Relaxed point defects in Sr3MnN3 (P63/m)

Each is one defect in a periodic cell, named by the atoms that it adds and removes. Nearby atoms may have rearranged, and its site needn't be the most stable one. Unless it was free, the lattice is the bulk crystal's, which may come from another functional.

One N vacancy (Mn8N23Sr24, net moment 17 μB), relaxed in r2SCAN:
55
Lattice="-7.6332 0 -5.2737 3.8166 6.6106 -5.2737 3.8166 -6.6106 -10.5475" pbc="T T T"
N -0.703 -2.815 -17.139
Sr 1.735 -1.822 -17.143
N 2.814 0.804 -17.139
Sr -1.371 -6.026 -14.5
N -3.113 -3.823 -14.5
Sr -0.663 -2.397 -14.508
Mn 3.825 -2.204 -14.508
N 2.072 -2.015 -14.497
N -2.754 -0.777 -14.5
N 4.86 -0.787 -14.514
Sr 2.43 0.58 -14.509
Sr -1.732 1.815 -14.511
N 0.679 2.819 -14.499
Sr -3.122 -4.216 -11.865
Sr 4.523 -4.21 -11.868
N -0.695 -2.801 -11.858
Sr 1.728 -1.801 -11.923
Sr -2.422 -0.58 -11.85
Sr 5.21 -0.589 -11.868
N 2.804 0.793 -11.873
N -2.088 2.017 -11.861
N 5.563 2.044 -11.904
Mn -3.816 2.205 -11.865
Mn 3.82 2.213 -11.89
Sr 0.697 2.394 -11.865
Sr -2.09 4.799 -11.864
N 1.748 -4.557 -11.831
Mn 0.005 -4.397 -11.846
Sr 2.106 -4.961 -9.234
Sr -0.839 -2.456 -9.227
Mn -3.867 -2.195 -9.222
Mn 3.896 -2.206 -9.225
N -5.613 -2.01 -9.231
N -2.84 -0.794 -9.215
Sr -5.208 0.602 -9.221
Sr 2.451 0.7 -9.231
Sr -1.712 1.808 -9.224
N 0.729 2.814 -9.23
Sr -4.516 4.2 -9.227
Sr 3.12 4.236 -9.224
Mn 0.01 4.407 -9.23
N -1.724 4.574 -9.23
N -0.706 -2.807 -6.598
Sr -2.432 -0.583 -6.589
N -4.833 0.799 -6.581
N 2.793 0.787 -6.595
N -2.082 2.027 -6.592
Mn -3.813 2.203 -6.588
Sr 0.706 2.397 -6.588
N 3.103 3.786 -6.591
Sr 1.381 6.019 -6.606
Sr 1.718 -1.792 -6.53
N -2.797 -0.786 -3.957
N 0.708 2.812 -3.959
Sr -1.724 1.822 -3.946
